Relaxed crystal structures

Rb3NaBe2F8 (P-3m1), relaxed in r2SCAN:
{"group": "P-3m1", "cell": {"a": 5.722, "c": 7.452}, "sites": [["Rb", "1a", 0, 0, 0], ["Rb", "2d", "1/3", "2/3", 0.3233], ["Na", "1b", 0, 0, 0.5], ["Be", "2d", "1/3", "2/3", 0.7586], ["F", "2d", "1/3", "2/3", 0.9617], ["F", "6i", 0.1857, 0.8143, 0.6816]]}

Rb3LiBe2F8 (P-3m1), relaxed in r2SCAN:
{"group": "P-3m1", "cell": {"a": 5.575, "c": 7.393}, "sites": [["Rb", "1a", 0, 0, 0], ["Rb", "2d", "1/3", "2/3", 0.3128], ["Li", "1b", 0, 0, 0.5], ["Be", "2d", "1/3", "2/3", 0.7394], ["F", "2d", "1/3", "2/3", 0.9448], ["F", "6i", 0.1807, 0.8193, 0.6649]]}

RbLiBeF4 (I-4), relaxed in r2SCAN:
{"group": "I-4", "cell": {"a": 6.587, "c": 4.669}, "sites": [["Rb", "2a", 0, 0, 0], ["Be", "2c", 0, 0.5, 0.25], ["Li", "2d", 0, 0.5, 0.75], ["F", "8g", 0.1592, 0.4051, 0.0454]]}

RbNaBeF4 (P3m1), relaxed in r2SCAN:
{"group": "P3m1", "cell": {"a": 5.604, "c": 7.27}, "sites": [["Rb", "1a", 0, 0, 0], ["Na", "1a", 0, 0, 0.4979], ["Rb", "1b", "1/3", "2/3", 0.3346], ["Be", "1b", "1/3", "2/3", 0.766], ["F", "1b", "1/3", "2/3", 0.9729], ["F", "3d", 0.1832, 0.8168, 0.687], ["Na", "1c", "2/3", "1/3", 0.7087], ["Be", "1c", "2/3", "1/3", 0.2292], ["F", "1c", "2/3", "1/3", 0.0165], ["F", "3d", 0.8157, 0.1843, 0.3091]]}

RbLiBeF4 (P31c), relaxed in r2SCAN:
{"group": "P31c", "cell": {"a": 5.143, "c": 8.765}, "sites": [["Rb", "2a", 0, 0, 0], ["Be", "2b", "1/3", "2/3", 0.1964], ["Li", "2b", "1/3", "2/3", 0.808], ["F", "2b", "1/3", "2/3", 0.0185], ["F", "6c", 0.3565, 0.3931, 0.2519]]}
